Relaxed point defects in HfGe2O6 (C2/c)

Each is one defect in a periodic cell, named by the atoms that it adds and removes. Nearby atoms may have rearranged, and its site needn't be the most stable one. Unless it was free, the lattice is the bulk crystal's, which may come from another functional.

One Ge vacancy (Ge15Hf8O48), relaxed in r2SCAN:
71
Lattice="-10.1874 0 0.0137 -1.8772 9.2965 5.3284 0 18.5931 0" pbc="T T T"
O -1.473 13.935 0.196
O -1.419 4.781 0.257
O -6.643 18.453 0.268
O -6.658 9.714 0.368
O -4.185 4.002 0.651
O -9.256 8.666 0.689
O -4.181 13.447 0.787
O -9.423 17.75 0.781
Hf -5.6 5.629 1.188
O -3.973 6.755 1.202
O -6.907 7.036 1.222
Ge -8.566 13.055 1.231
O -8.87 20.184 1.187
Ge -2.527 3.93 1.287
Ge -3.517 8.412 1.347
Ge -7.593 8.601 1.319
O -9.195 11.459 1.325
Ge -2.52 13.139 1.347
O -4.234 16.304 1.347
Ge -7.986 18.658 1.346
Hf -0.56 19.546 1.312
Hf -0.525 10.205 1.372
Ge -3.605 17.907 1.385
O -1.94 20.904 1.39
O -2.023 11.48 1.459
Hf -5.678 14.995 1.475
O -8.428 4.126 1.708
O -6.925 13.208 1.936
O -1.889 8.645 2.01
O -1.926 18.023 1.986
O -7.043 4.29 2.117
O -7.355 15.939 2.055
O -9.184 5.21 2.197
O -9.51 14.145 2.224
O -4.635 9.213 2.422
O -4.595 18.89 2.419
O -2.322 13.817 2.933
O -2.371 23.189 2.88
O -7.523 9.048 2.989
O -7.599 18.548 3.044
Ge -8.665 15.4 3.124
O -5.125 23.772 3.279
O -10.224 9.769 3.414
O -5.071 14.452 3.385
O -10.301 19.28 3.41
O -9.891 16.482 3.706
O -4.953 11.644 3.804
O -10.224 6.884 3.934
Ge -8.566 9.96 4.029
Ge -4.488 9.99 3.965
Hf -6.5 12.837 3.965
Ge -3.411 14.692 3.972
Hf -11.528 17.57 3.994
Ge -9.495 23.928 3.969
Ge -3.499 23.972 3.955
Hf -1.464 8.197 4.067
O -2.857 16.325 4.054
Ge -4.485 19.378 4.08
Ge -8.657 19.544 4.052
O -5.067 21.008 4.065
O -8.089 21.168 4.105
Hf -6.515 22.334 4.118
O -3.047 25.628 4.119
O -7.978 11.573 4.169
O -7.813 14.563 4.475
O -2.851 9.824 4.624
O -2.826 19.126 4.672
O -7.917 23.924 4.778
O -10.472 22.792 4.864
O -5.582 9.255 5.107
O -5.524 18.409 5.09

One interstitial Co atom (CoGe16Hf8O48, charge +3, atomic moments summing to 3.9 μB), loosely relaxed in r2SCAN:
73
Lattice="-10.1874 0 0.0137 -1.8772 9.2965 5.3284 1.8772 9.2965 -5.3284" pbc="T T T"
O -7.582 8.033 -4.366
Ge -1.676 8.448 -3.974
O -7.363 11.415 -4.017
O -5.009 6.937 -3.834
Ge -5.847 8.432 -3.82
Hf 1.22 10.3 -3.848
O -0.254 11.504 -3.737
O -0.039 8.65 -3.281
O -2.918 9.064 -2.894
O -0.333 4.82 -2.548
O -5.685 9.343 -2.361
O -0.427 13.96 -2.431
O -3.141 5.19 -2.041
O -3.258 14.382 -1.98
O -8.43 9.85 -1.883
Ge -1.612 15.058 -1.727
Ge -7.593 14.867 -1.484
O -3.018 2.467 -1.382
O -8.277 7.016 -1.404
O -3.437 11.378 -1.376
Hf -4.521 3.698 -1.336
Ge -7.68 5.392 -1.324
Ge -1.497 5.377 -1.347
Ge -2.79 9.761 -1.286
Hf -4.66 12.867 -1.337
Hf 0.402 8.26 -1.249
Ge -6.794 10.186 -1.245
O -6.365 11.873 -1.203
O -6.038 2.446 -1.102
O -1.11 7.043 -1.056
O -0.694 16.438 -1.043
O -6.007 5.231 -0.707
O -1.075 9.777 -0.725
O -6.019 14.544 -0.726
O -8.68 4.309 -0.375
O -3.681 8.719 -0.161
O -8.739 14.375 -0.121
O -7.554 0.066 -0.011
O -1.305 4.463 0.136
O -1.421 14.444 0.124
O -6.548 9.528 0.358
O -4.105 13.387 0.609
O -4.105 4.203 0.65
O -9.264 8.776 0.717
Co -10.135 15.565 0.651
O -9.085 11.624 0.934
O -3.899 16.065 1.069
Hf -0.47 10.402 1.154
O -1.837 11.765 1.228
Ge -8.49 13.201 1.248
Ge -2.431 13.386 1.21
Ge -8.64 3.758 1.3
Ge -2.466 3.904 1.325
Hf -5.647 5.549 1.348
Hf -5.467 14.918 1.275
O -7.01 6.921 1.408
Ge -7.605 8.569 1.381
Ge -3.455 8.433 1.55
O -6.97 4.032 1.945
O -3.938 6.733 1.913
O -6.886 13.353 1.949
O -1.804 8.862 2.082
O -9.591 14.273 2.228
O -9.704 4.705 2.352
O -4.571 9.381 2.51
O -7.505 9.132 3.051
O -10.173 10.192 3.154
O -9.979 7.218 3.649
Hf -11.276 8.631 4.04
Ge -8.569 10.176 3.961
Ge -4.409 10.098 4.095
O -2.733 9.871 4.775
O -5.568 9.346 5.188

One interstitial Co atom (CoGe16Hf8O48, charge +1, atomic moments summing to 2 μB), loosely relaxed in r2SCAN:
73
Lattice="-10.1874 0 0.0137 -1.8772 9.2965 5.3284 1.8772 9.2965 -5.3284" pbc="T T T"
O -7.371 8.647 -4.693
Ge -1.65 8.53 -4.085
Ge -5.699 8.493 -4.049
Hf -8.745 10.214 -4.036
O -0.08 11.429 -3.87
O -5.27 6.827 -3.769
O 0.05 8.528 -3.451
Co 0.933 6.435 -3.31
O -2.585 9.63 -3.086
O -5.508 9.416 -2.58
O -0.464 4.911 -2.449
O -0.544 13.708 -2.284
O -8.304 9.787 -2.027
O -3.247 5.205 -1.893
O -3.256 14.527 -1.906
O -8.263 6.971 -1.535
Ge -6.639 10.038 -1.389
Ge -2.548 10.099 -1.399
Hf 0.433 8.309 -1.339
O -3.124 11.744 -1.33
Ge -7.695 14.704 -1.278
Ge -1.578 14.767 -1.336
Hf -4.607 3.62 -1.244
Ge -7.661 5.348 -1.203
Ge -1.621 5.502 -1.214
Hf -4.662 12.944 -1.246
O -6.154 2.416 -1.126
O -6.171 11.699 -1.124
O -1.151 7.168 -1.012
O -0.88 9.934 -0.74
O -6.002 5.194 -0.607
O -6.047 14.499 -0.597
O -3.581 9.065 -0.421
O -8.799 4.591 -0.122
O -8.824 14.051 -0.098
O -6.445 9.1 0.073
O -6.445 18.42 0.095
O -1.434 4.644 0.299
O -1.528 14.381 0.404
O -9.224 8.725 0.655
O -4.175 4.029 0.767
O -4.188 13.361 0.776
O -9.103 2.135 1.202
Ge -3.475 8.5 1.236
O -9.064 11.504 1.181
O -4.056 6.851 1.268
Ge -7.559 8.495 1.287
Hf -10.611 10.309 1.288
O -4.151 16.205 1.322
Ge -8.621 3.795 1.43
Ge -2.514 3.786 1.402
Hf -5.567 5.613 1.414
Ge -8.604 13.164 1.391
Ge -2.522 13.255 1.387
Hf -5.611 14.92 1.423
O -7.113 6.818 1.499
O -1.846 11.662 1.478
O -1.816 8.757 1.888
O -6.964 4.04 2.063
O -6.968 13.354 2.076
O -4.502 9.519 2.239
O -9.745 13.957 2.502
O -9.753 4.505 2.563
O -7.353 9.391 2.772
O -10.144 9.866 3.294
O -10.043 7.062 3.782
Hf -11.53 8.325 3.91
Ge -8.481 10.047 3.946
Ge -4.405 10.039 3.908
O -4.982 11.686 3.947
O -2.877 7.11 3.966
O -2.745 9.871 4.577
O -5.448 9.024 4.897

One interstitial Co atom (CoGe16Hf8O48, charge -1, atomic moments summing to 2 μB), loosely relaxed in r2SCAN:
73
Lattice="-10.1874 0 0.0137 -1.8772 9.2965 5.3284 1.8772 9.2965 -5.3284" pbc="T T T"
O -7.297 8.675 -4.705
Ge -1.605 8.424 -4.053
Ge -5.602 8.595 -4.075
Hf 1.426 10.197 -4.063
O -0.139 11.365 -3.953
O -5.127 6.947 -3.778
O 0.059 8.637 -3.439
O -2.684 9.39 -3.053
O -8.672 6.636 -2.575
O -5.469 9.51 -2.594
O -0.513 4.362 -2.374
O -0.507 13.605 -2.35
O -8.248 9.731 -2.066
O -3.195 5.163 -1.935
O -3.237 14.413 -1.916
Hf -9.576 8.144 -1.376
Ge -2.56 9.976 -1.397
Ge -6.622 10.056 -1.376
O -3.267 11.585 -1.409
Ge -1.567 14.582 -1.367
Hf -4.679 3.674 -1.294
Ge -1.524 5.342 -1.304
Ge -7.686 5.627 -1.339
Hf -4.711 12.904 -1.315
Ge -7.706 14.754 -1.274
O -6.198 2.447 -1.185
O -0.985 6.99 -1.158
O -6.278 11.754 -1.185
O -0.799 16.155 -1.074
O -0.883 9.865 -0.799
O -5.976 5.275 -0.587
O -6.055 14.497 -0.625
O -7.972 7.249 -0.432
O -3.557 8.902 -0.407
O -8.763 4.644 -0.258
O -8.847 14.336 0.02
O -6.419 18.532 0.027
O -6.365 9.285 0.162
O -1.415 4.624 0.298
O -1.509 14.005 0.321
O -9.253 8.922 0.624
O -4.19 3.986 0.736
O -4.257 13.295 0.705
Co -10.341 15.627 0.891
Ge -7.576 8.375 1.121
O -9.206 2.229 1.157
Hf -10.609 10.361 1.235
Ge -2.53 3.732 1.317
Ge -8.67 3.891 1.316
Ge -3.464 8.428 1.276
O -2.153 11.358 1.32
O -9.444 11.909 1.315
Ge -2.615 13.029 1.338
O -4.022 16.057 1.278
Hf -5.57 5.603 1.403
O -3.938 6.746 1.401
Hf -5.612 14.874 1.397
Ge -8.918 13.579 1.748
O -6.885 6.926 1.854
O -1.805 8.66 1.918
O -7.007 4.056 2.005
O -7.061 13.46 2.075
O -4.509 9.416 2.287
O -9.751 4.576 2.545
O -7.448 9.446 2.59
O -10.201 9.906 3.275
O -9.943 7.141 3.713
Ge -8.489 10.075 3.822
Hf -11.488 8.329 3.89
Ge -4.458 10.017 3.929
O -5.071 11.65 3.922
O -2.776 9.793 4.57
O -5.451 8.965 4.933

One interstitial Co atom (CoGe16Hf8O48, charge -3, atomic moments summing to 1.9 μB), loosely relaxed in r2SCAN:
73
Lattice="-10.1874 0 0.0137 -1.8772 9.2965 5.3284 1.8772 9.2965 -5.3284" pbc="T T T"
O -4.675 9.466 -4.928
O -7.383 8.738 -4.543
Ge -5.709 8.428 -3.961
Hf -8.8 10.258 -3.861
O -5.139 6.794 -3.849
Ge -1.613 8.339 -3.846
O -7.605 11.791 -3.806
O -0.304 11.261 -3.742
O 0.06 8.578 -3.232
O -2.717 9.146 -2.746
O -0.362 4.611 -2.394
O -0.53 13.717 -2.446
O -5.58 9.091 -2.326
O -3.097 14.468 -2.051
O -3.179 5.09 -1.889
O -8.299 9.785 -1.871
Ge -8.082 15.066 -1.71
O -3.067 11.618 -1.47
Ge -1.365 14.977 -1.465
Ge -7.662 5.213 -1.43
O -8.232 6.886 -1.417
Hf -4.65 3.555 -1.297
Ge -1.537 5.285 -1.265
Ge -6.623 10.007 -1.266
Hf -4.463 13.039 -1.341
O -3.18 2.263 -1.209
Hf -9.691 8.163 -1.2
Ge -2.56 9.971 -1.195
O -6.058 11.679 -1.214
O -6.186 2.386 -1.113
O -9.8 15.569 -1.063
O -1.019 6.94 -1.007
Co -7.311 13.141 -0.926
O -6.006 5.169 -0.704
O -0.857 9.785 -0.639
O -5.695 14.452 -0.59
O -8.641 4.236 -0.354
O -3.654 18.272 -0.144
O -3.593 9.206 -0.019
O -1.427 4.315 0.2
O -1.509 14.422 0.224
O -6.509 9.406 0.36
O -4.242 3.957 0.734
O -9.22 8.636 0.77
O -4.039 13.21 0.751
O -4.021 6.762 1.067
Ge -8.452 13.036 1.067
Ge -2.602 3.646 1.339
Hf -5.564 5.566 1.311
O -1.694 11.696 1.299
Ge -2.35 13.314 1.283
Hf -5.552 14.753 1.348
Ge -8.814 4.164 1.416
Hf -10.584 10.264 1.394
O -8.969 11.315 1.387
O -3.967 15.968 1.42
O -6.939 6.924 1.521
Ge -7.577 8.533 1.457
Ge -3.501 8.36 1.58
O -9.691 5.682 1.757
O -7.066 4.145 2.026
O -1.778 8.718 2.014
O -6.833 13.226 2.077
O -9.553 13.885 2.275
O -4.579 9.515 2.403
O -7.426 9.281 3.027
O -10.312 10.013 3.475
O -3.408 7.477 3.552
O -9.692 7.569 3.847
Hf -11.594 8.285 4.043
Ge -4.494 9.908 4.112
Ge -8.63 10.034 4.075
O -2.813 9.83 4.772

One interstitial Co atom (CoGe16Hf8O48, charge -2, atomic moments summing to 0.9 μB), loosely relaxed in r2SCAN:
73
Lattice="-10.1874 0 0.0137 -1.8772 9.2965 5.3284 1.8772 9.2965 -5.3284" pbc="T T T"
O -4.664 9.514 -4.934
O -7.372 8.747 -4.545
Ge -5.689 8.473 -3.964
O -5.115 6.833 -3.863
Ge -1.61 8.339 -3.875
Hf -8.798 10.251 -3.872
O -0.275 11.292 -3.776
O -7.554 11.76 -3.809
O 0.059 8.594 -3.256
O -2.724 9.111 -2.763
O -0.38 4.591 -2.414
O -0.529 13.714 -2.435
O -5.563 9.165 -2.341
O -3.11 14.458 -2.054
O -3.181 5.105 -1.93
O -8.307 9.808 -1.875
Ge -7.64 5.268 -1.456
O -8.204 6.933 -1.458
O -3.087 11.585 -1.489
Ge -1.377 14.957 -1.456
Ge -8.079 15.072 -1.462
Hf -4.445 13.009 -1.36
Hf -4.637 3.566 -1.298
Ge -1.539 5.297 -1.293
Ge -6.634 10.027 -1.265
O -3.167 2.28 -1.236
O -6.198 2.416 -1.153
Hf -9.687 8.187 -1.225
Ge -2.569 9.939 -1.217
O -6.097 11.713 -1.169
O -0.999 6.945 -1.042
O -9.797 15.553 -1.017
O -6.006 5.178 -0.712
O -0.866 9.782 -0.651
Co -7.283 13.193 -0.743
O -5.752 14.441 -0.665
O -8.685 4.35 -0.375
O -3.661 18.298 -0.159
O -3.596 9.189 -0.03
O -1.417 4.384 0.208
O -1.495 14.352 0.212
O -6.513 9.393 0.349
O -4.229 3.973 0.72
O -4.067 13.227 0.713
O -9.231 8.622 0.766
O -4.03 6.764 1.082
Ge -8.463 13.024 1.121
Ge -2.584 3.676 1.331
Hf -5.563 5.573 1.306
O -1.751 11.652 1.31
Ge -2.377 13.281 1.273
Hf -5.553 14.774 1.32
Ge -8.743 4.087 1.362
Ge -7.581 8.522 1.446
Hf -10.614 10.243 1.384
O -9.01 11.332 1.377
O -3.96 15.964 1.359
O -6.982 6.893 1.505
Ge -3.5 8.363 1.57
O -7.042 4.089 2
O -1.776 8.693 2.018
O -9.663 5.418 2.073
O -6.855 13.26 2.074
O -9.564 13.925 2.248
O -4.578 9.504 2.401
O -7.432 9.279 3.011
O -10.301 9.973 3.458
O -3.391 7.453 3.576
O -9.668 7.546 3.933
Hf -11.6 8.284 4.056
Ge -4.488 9.921 4.102
Ge -8.619 10.052 4.062
O -2.806 9.825 4.759

One interstitial Co atom (CoGe16Hf8O48, atomic moments summing to 2.9 μB), loosely relaxed in r2SCAN:
73
Lattice="-10.1874 0 0.0137 -1.8772 9.2965 5.3284 1.8772 9.2965 -5.3284" pbc="T T T"
O -7.362 8.546 -4.708
Ge -1.597 8.431 -4.101
Ge -5.631 8.529 -4.105
Hf 1.421 10.215 -4.067
O -0.123 11.39 -3.871
O -5.17 6.894 -3.732
O 0.097 8.568 -3.509
O -2.626 9.466 -3.122
O -5.47 9.515 -2.676
O -7.907 13.77 -2.685
O -8.687 6.555 -2.584
O -0.525 4.328 -2.32
O -0.507 13.68 -2.293
O -8.226 9.697 -2.092
O -3.198 5.162 -1.895
O -3.246 14.463 -1.892
Ge -2.528 10.03 -1.459
Hf -9.58 8.136 -1.391
Ge -6.589 10.01 -1.404
O -3.217 11.645 -1.444
O -3.157 2.368 -1.344
Ge -1.527 5.329 -1.259
Ge -7.709 5.581 -1.322
Hf -4.714 12.906 -1.294
Ge -1.589 14.637 -1.313
O -6.169 2.401 -1.164
Hf -4.655 3.65 -1.241
O -0.971 6.976 -1.163
O -6.23 11.698 -1.166
Ge -7.781 14.707 -1.192
O -0.851 16.238 -1.025
O -0.852 9.862 -0.852
O -6.027 5.231 -0.588
O -6.125 14.455 -0.567
O -7.975 7.221 -0.486
O -3.55 8.967 -0.481
O -8.786 4.633 -0.228
O -6.46 18.396 -0.049
O -6.327 9.191 0.112
O -8.911 14.432 0.204
O -1.415 4.646 0.357
O -1.501 14.143 0.405
O -9.245 8.888 0.596
O -4.232 13.32 0.715
O -4.184 4.011 0.782
Co -10.366 15.905 0.89
O -9.195 2.219 1.144
Ge -7.57 8.355 1.094
Ge -3.504 8.493 1.199
Hf -10.589 10.353 1.172
O -9.35 11.844 1.249
O -2.078 11.421 1.265
O -4.057 16.083 1.272
Ge -2.526 3.758 1.386
Ge -8.689 3.888 1.362
Hf -5.585 5.614 1.419
O -4.013 6.826 1.356
Ge -2.592 13.073 1.362
Hf -5.605 14.867 1.432
O -6.96 6.886 1.845
O -1.827 8.682 1.848
Ge -8.833 13.451 1.824
O -7.026 4.069 2.038
O -7.006 13.391 2.107
O -4.475 9.537 2.228
O -7.422 9.45 2.542
O -10.176 9.895 3.23
O -10.062 7.064 3.712
Hf -11.496 8.386 3.795
Ge -8.457 10.039 3.796
Ge -4.435 10.032 3.904
O -2.751 9.823 4.554
O -5.425 8.947 4.875

One interstitial Co atom (CoGe16Hf8O48, charge +2, atomic moments summing to 2.9 μB), loosely relaxed in r2SCAN:
73
Lattice="-10.1874 0 0.0137 -1.8772 9.2965 5.3284 1.8772 9.2965 -5.3284" pbc="T T T"
O -4.813 9.673 -4.981
O -7.418 8.497 -4.527
O -7.328 11.455 -4.05
Ge -1.645 8.468 -3.993
O -5.061 6.986 -3.903
Ge -5.695 8.607 -3.904
Hf 1.342 10.227 -3.939
O -0.177 11.433 -3.862
O 0.013 8.623 -3.323
O -2.834 9.076 -2.858
O -0.365 4.785 -2.568
O -0.442 13.843 -2.468
O -5.644 9.288 -2.298
O -3.164 5.231 -2.054
O -3.274 14.338 -1.98
O -8.418 9.862 -1.913
Ge -1.604 14.87 -1.642
O -6.102 2.519 -1.399
Hf -4.54 3.709 -1.395
Ge -1.509 5.393 -1.377
O -8.258 7.052 -1.416
Ge -7.601 14.849 -1.422
Ge -7.656 5.426 -1.317
Hf 0.417 8.297 -1.262
Ge -2.761 9.767 -1.252
Ge -6.776 10.163 -1.265
O -3.419 11.382 -1.319
Hf -4.678 12.855 -1.313
O -6.381 11.863 -1.217
O -1.077 7.053 -1.104
O -0.765 16.326 -1.025
O -5.983 5.246 -0.71
O -1.054 9.791 -0.656
O -5.992 14.546 -0.732
O -8.685 4.392 -0.347
O -3.686 8.683 -0.198
O -8.752 14.268 -0.146
O -1.34 4.501 0.121
O -1.439 14.208 0.108
O -6.568 9.544 0.359
O -4.132 4.111 0.628
O -4.157 13.358 0.64
O -9.266 8.748 0.734
Co -10.177 15.511 0.718
O -9.154 11.598 1.049
O -3.905 16.089 1.055
Ge -2.476 13.272 1.225
Ge -8.642 3.807 1.314
Ge -2.477 3.818 1.27
Hf -5.622 5.523 1.344
Hf -0.484 10.336 1.27
Ge -8.512 13.179 1.272
Hf -5.497 14.975 1.26
O -6.98 6.909 1.385
Ge -7.594 8.553 1.38
O -1.925 11.63 1.383
Ge -3.511 8.357 1.509
O -3.936 6.659 1.868
O -6.879 13.392 1.897
O -6.97 4.028 1.957
O -1.846 8.759 2.032
O -9.579 14.262 2.267
O -9.691 4.779 2.354
O -4.606 9.326 2.474
O -7.491 9.113 3.038
O -10.186 10.023 3.322
O -9.943 7.228 3.784
O -4.926 11.755 3.864
Hf -11.438 8.481 3.995
Ge -4.444 10.092 4.041
Ge -8.516 10.161 4
O -2.775 9.85 4.678
O -5.569 9.352 5.168

One interstitial Co atom (CoGe16Hf8O48, charge +4, atomic moments summing to 2.9 μB), loosely relaxed in r2SCAN:
73
Lattice="-10.1874 0 0.0137 -1.8772 9.2965 5.3284 1.8772 9.2965 -5.3284" pbc="T T T"
O -7.552 7.946 -4.419
O -7.4 11.438 -4.072
Ge -1.687 8.442 -3.958
O -4.97 6.93 -3.839
Ge -5.848 8.393 -3.801
Hf 1.186 10.33 -3.828
O -0.296 11.521 -3.747
O -0.047 8.662 -3.275
O -2.931 9.014 -2.859
O -0.309 4.849 -2.575
O -0.389 13.969 -2.453
O -5.724 9.313 -2.349
O -3.115 5.178 -2.076
O -3.264 14.31 -1.999
O -8.457 9.876 -1.879
Ge -1.636 14.983 -1.752
Ge -7.572 14.894 -1.534
Ge -7.674 5.447 -1.357
Ge -1.481 5.386 -1.367
O -8.259 7.07 -1.407
O -3.481 11.324 -1.36
Hf -4.683 12.823 -1.358
O -3.006 2.485 -1.346
Hf -4.512 3.723 -1.347
Ge -2.806 9.719 -1.255
Hf 0.391 8.279 -1.242
Ge -6.818 10.177 -1.234
O -6.402 11.867 -1.218
O -6.007 2.456 -1.057
O -1.109 7.05 -1.065
O -0.567 16.302 -0.941
O -6.02 14.539 -0.751
O -6.008 5.251 -0.726
O -1.091 9.772 -0.691
O -8.669 4.334 -0.433
O -8.748 14.4 -0.172
O -3.671 8.665 -0.115
O -7.551 0.065 0.015
O -1.271 4.462 0.111
O -1.406 14.398 0.113
O -6.559 9.541 0.374
O -4.082 4.277 0.628
O -4.1 13.375 0.58
Co -10.186 15.515 0.578
O -9.266 8.792 0.734
O -9.128 11.672 0.928
O -3.866 16.055 1.04
Ge -8.652 3.773 1.241
Hf -0.465 10.398 1.177
Ge -8.493 13.234 1.22
Ge -2.452 13.343 1.233
Hf -5.44 14.916 1.247
Ge -2.45 3.924 1.285
Hf -5.671 5.541 1.342
O -1.872 11.726 1.262
O -7.013 6.925 1.423
Ge -7.608 8.575 1.399
Ge -3.447 8.452 1.604
O -6.984 4.024 1.914
O -6.899 13.366 1.936
O -3.945 6.756 2.037
O -1.798 8.863 2.156
O -9.592 14.365 2.162
O -9.699 4.729 2.308
O -4.579 9.412 2.527
O -7.498 9.128 3.074
O -10.135 10.225 3.184
O -9.979 7.244 3.615
Ge -8.529 10.188 4.001
Hf -11.206 8.701 4.095
Ge -4.433 10.107 4.123
O -2.756 9.795 4.805
O -5.595 9.356 5.211

One interstitial Al atom (AlGe16Hf8O48, charge +3), loosely relaxed in r2SCAN:
73
Lattice="-10.1874 0 0.0137 -1.8772 9.2965 5.3284 1.8772 9.2965 -5.3284" pbc="T T T"
O -7.548 7.914 -4.41
O -7.386 11.457 -4.056
Ge -1.667 8.445 -3.973
O -4.952 6.936 -3.864
Hf 1.219 10.315 -3.861
Ge -5.866 8.386 -3.831
O -0.275 11.489 -3.783
O -0.028 8.658 -3.287
O -2.906 9.046 -2.884
O -0.312 4.805 -2.573
O -0.416 13.913 -2.452
O -5.705 9.293 -2.368
O -3.118 5.172 -2.068
O -3.237 14.363 -1.999
O -8.431 9.87 -1.899
Ge -1.583 15.015 -1.725
Ge -7.556 14.888 -1.518
O -3.019 2.455 -1.397
Hf -4.517 3.695 -1.363
Ge -7.659 5.439 -1.373
Ge -1.474 5.365 -1.374
O -8.249 7.063 -1.413
O -3.436 11.36 -1.386
Hf -4.648 12.858 -1.366
Hf 0.407 8.278 -1.254
Ge -2.787 9.745 -1.278
Ge -6.787 10.18 -1.264
O -6.355 11.867 -1.25
O -6.031 2.448 -1.097
O -1.08 7.029 -1.078
O -0.576 16.331 -1.009
O -5.993 5.247 -0.744
O -1.072 9.771 -0.716
O -5.998 14.531 -0.748
O -8.652 4.335 -0.434
O -3.669 8.698 -0.151
O -8.74 14.404 -0.173
O -7.569 0.079 0.005
O -1.288 4.453 0.113
O -1.371 14.406 0.131
O -6.551 9.569 0.36
Al -10.099 15.503 0.543
O -4.096 4.215 0.616
O -4.084 13.377 0.578
O -9.249 8.789 0.715
O -9.124 11.67 0.933
O -3.864 16.057 1.056
Ge -8.629 3.788 1.248
Hf -0.47 10.398 1.166
O -1.869 11.724 1.239
Ge -8.49 13.236 1.207
Ge -2.41 13.365 1.185
Ge -2.462 3.896 1.289
Hf -5.627 5.555 1.33
Hf -5.429 14.908 1.251
O -6.97 6.944 1.397
Ge -7.588 8.586 1.382
Ge -3.435 8.419 1.561
O -6.958 4.041 1.91
O -3.905 6.717 1.935
O -6.895 13.364 1.924
O -1.787 8.844 2.095
O -9.575 14.401 2.138
O -9.671 4.762 2.298
O -4.566 9.357 2.513
O -7.494 9.144 3.055
O -10.162 10.197 3.16
O -9.914 7.248 3.631
Ge -8.564 10.175 3.976
Hf -11.247 8.627 4.052
Ge -4.412 10.086 4.093
O -2.736 9.829 4.775
O -5.573 9.341 5.189

One interstitial Al atom (AlGe16Hf8O48, charge +1), loosely relaxed in r2SCAN:
73
Lattice="-10.1874 0 0.0137 -1.8772 9.2965 5.3284 1.8772 9.2965 -5.3284" pbc="T T T"
O -4.653 9.426 -4.997
O -7.387 8.847 -4.547
Ge -1.683 8.586 -3.968
Ge -5.728 8.622 -3.872
Hf 1.365 10.355 -3.886
O -7.426 11.702 -3.907
O -5.164 6.979 -3.688
O -0.213 11.506 -3.743
O -0.011 8.744 -3.338
O -2.82 9.225 -2.799
O -0.494 13.998 -2.457
O -5.598 9.606 -2.394
O -3.182 5.219 -2.036
O -3.217 14.486 -1.978
O -8.383 9.892 -1.863
O -8.12 7.106 -1.524
Hf -4.615 3.669 -1.433
Ge -1.501 5.251 -1.415
Ge -7.63 5.425 -1.415
Hf 0.467 8.237 -1.362
Ge -7.723 14.802 -1.354
Ge -1.55 14.968 -1.422
O -0.919 6.884 -1.344
O -3.33 11.582 -1.292
Hf -4.568 13.069 -1.272
Ge -2.678 9.948 -1.219
Ge -6.753 10.063 -1.169
O -8.363 16.405 -1.21
O -5.98 5.16 -0.764
O -0.966 9.782 -0.666
O -6.448 11.808 -0.696
O -6.061 14.587 -0.689
O -8.635 13.624 -0.379
O -8.727 4.55 -0.336
O -3.692 9.094 -0.088
O -1.378 4.541 0.176
O -6.518 9.189 0.315
O -1.369 14.677 0.26
O -4.175 4.023 0.631
Ge -7.706 12.469 0.557
O -9.309 8.539 0.686
O -4.225 13.406 0.67
O -8.71 11.139 1.026
O -4.033 16.234 1.075
O -1.325 11.962 1.185
Ge -2.53 3.874 1.331
Ge -8.655 4.023 1.326
Hf -5.553 5.52 1.29
O -7.142 6.653 1.316
O -4.079 6.79 1.279
Ge -7.656 8.311 1.34
Hf -10.493 10.261 1.265
Hf -5.53 15.031 1.316
Ge -3.523 8.431 1.547
Al -1.002 13.665 1.577
Ge -3.351 12.083 1.743
O -6.769 13.256 1.833
O -6.998 4.012 2.032
O -1.858 8.987 2.015
O -9.646 5.123 2.272
O -9.68 13.938 2.375
O -4.691 9.317 2.533
O -2.449 13.611 2.708
O -7.552 8.792 3.022
O -10.129 9.915 3.333
O -3.009 7.373 3.689
O -4.852 11.835 3.845
O -7.794 11.55 3.943
Ge -8.447 9.944 3.998
Hf -11.583 8.513 4.059
Ge -4.474 10.135 4.066
O -2.811 9.976 4.732
O -5.632 9.497 5.207

One interstitial Al atom (AlGe16Hf8O48, charge +2, atomic moments summing to 0.8 μB), loosely relaxed in r2SCAN:
73
Lattice="-10.1874 0 0.0137 -1.8772 9.2965 5.3284 1.8772 9.2965 -5.3284" pbc="T T T"
O -4.616 9.421 -5.008
O -7.374 8.867 -4.558
Ge -1.672 8.628 -4.024
Ge -5.719 8.66 -3.879
Hf 1.377 10.361 -3.906
O -7.419 11.709 -3.857
O -0.206 11.512 -3.803
O -5.181 7.008 -3.667
O -0.005 8.756 -3.373
O -2.798 9.298 -2.864
O -5.59 9.624 -2.392
O -0.515 13.971 -2.417
O -3.21 5.249 -2.024
O -8.385 9.893 -1.878
O -3.235 14.46 -1.95
Hf -4.625 3.684 -1.459
O -8.156 7.078 -1.517
Ge -7.647 5.405 -1.4
O -0.975 6.968 -1.353
Hf 0.475 8.266 -1.385
Ge -7.684 14.821 -1.355
Ge -1.57 14.942 -1.383
Ge -1.558 5.349 -1.348
O -3.348 11.557 -1.252
Ge -2.663 9.939 -1.249
Ge -6.756 10.081 -1.179
Hf -4.572 13.041 -1.24
O -8.308 16.422 -1.178
O -5.984 5.112 -0.78
O -0.957 9.819 -0.67
O -6.473 11.818 -0.684
O -6.029 14.589 -0.66
O -8.63 13.658 -0.407
O -8.717 4.501 -0.326
O -3.642 8.962 -0.181
O -1.397 4.62 0.221
O -6.538 9.232 0.326
O -1.437 14.555 0.282
O -4.154 3.994 0.591
Ge -7.739 12.498 0.554
O -9.304 8.557 0.676
O -4.278 13.314 0.772
O -8.817 11.228 1.034
O -4.061 16.279 1.029
O -7.112 6.632 1.247
Ge -8.647 4.021 1.349
Hf -5.549 5.467 1.302
O -4.07 6.742 1.332
Ge -7.649 8.283 1.316
Hf -10.515 10.226 1.279
Hf -5.561 15.09 1.331
Ge -2.529 3.885 1.356
O -1.535 11.882 1.363
Ge -3.485 8.382 1.475
Al -1.046 13.613 1.63
O -6.81 13.293 1.837
Ge -3.409 12.214 1.939
O -1.831 8.892 2.001
O -6.992 3.99 2.071
O -9.602 5.177 2.266
O -4.591 9.395 2.421
O -9.724 13.9 2.395
O -2.51 13.641 2.79
O -7.53 8.722 3.009
O -10.102 9.889 3.325
O -4.69 11.871 3.588
O -3.013 7.345 3.796
O -7.678 11.473 3.89
Ge -8.415 9.896 3.974
Ge -4.406 10.132 3.998
Hf -11.572 8.479 4.064
O -2.763 10.006 4.687
O -5.588 9.561 5.139
